Relaxed crystal structures

LiPtH2 (R-3m), relaxed in r2SCAN:
{"group": "R-3m", "cell": {"a": 2.845, "c": 14.746}, "sites": [["Pt", "3a", 0, 0, 0], ["Li", "3b", 0, 0, 0.5], ["H", "6c", 0, 0, 0.1102]]}

LiPtH2 (P4/mmm), relaxed in r2SCAN:
{"group": "P4/mmm", "cell": {"a": 3.493, "c": 2.884}, "sites": [["Pt", "1a", 0, 0, 0], ["Li", "1d", 0.5, 0.5, 0.5], ["H", "2f", 0, 0.5, 0]]}

LiPdH2 (P4/mmm), relaxed in r2SCAN:
{"group": "P4/mmm", "cell": {"a": 3.474, "c": 2.934}, "sites": [["Pd", "1a", 0, 0, 0], ["Li", "1d", 0.5, 0.5, 0.5], ["H", "2f", 0, 0.5, 0]]}

Li2PtH3 (Immm), relaxed in r2SCAN:
{"group": "Immm", "cell": {"a": 3.604, "b": 3.106, "c": 9.837}, "sites": [["Li", "4i", 0, 0, 0.3638], ["Pt", "2a", 0, 0, 0], ["H", "4i", 0, 0, 0.1674], ["H", "2b", 0.5, 0, 0]]}

LiPtH (P4/mmm), relaxed in r2SCAN:
{"group": "P4/mmm", "cell": {"a": 2.86, "c": 3.549}, "sites": [["Pt", "1a", 0, 0, 0], ["H", "1b", 0, 0, 0.5], ["Li", "1d", 0.5, 0.5, 0.5]]}

LiRhH (P4/mmm), relaxed in r2SCAN:
{"group": "P4/mmm", "cell": {"a": 2.814, "c": 3.481}, "sites": [["Rh", "1a", 0, 0, 0], ["H", "1b", 0, 0, 0.5], ["Li", "1d", 0.5, 0.5, 0.5]]}

LiPtH2 (I41/amd), relaxed in r2SCAN:
{"group": "I4_1/amd", "origin": 1, "cell": {"a": 3.994, "c": 8.386}, "sites": [["Pt", "4a", 0, 0, 0], ["Li", "4b", 0, 0, 0.5], ["H", "8e", 0, 0, 0.2141]]}

LiPtH2 (Pmmm), relaxed in r2SCAN:
{"group": "Pmmm", "cell": {"a": 2.784, "b": 3.023, "c": 4.429}, "sites": [["Pt", "1a", 0, 0, 0], ["Li", "1h", 0.5, 0.5, 0.5], ["H", "2s", 0.5, 0, 0.2392]]}
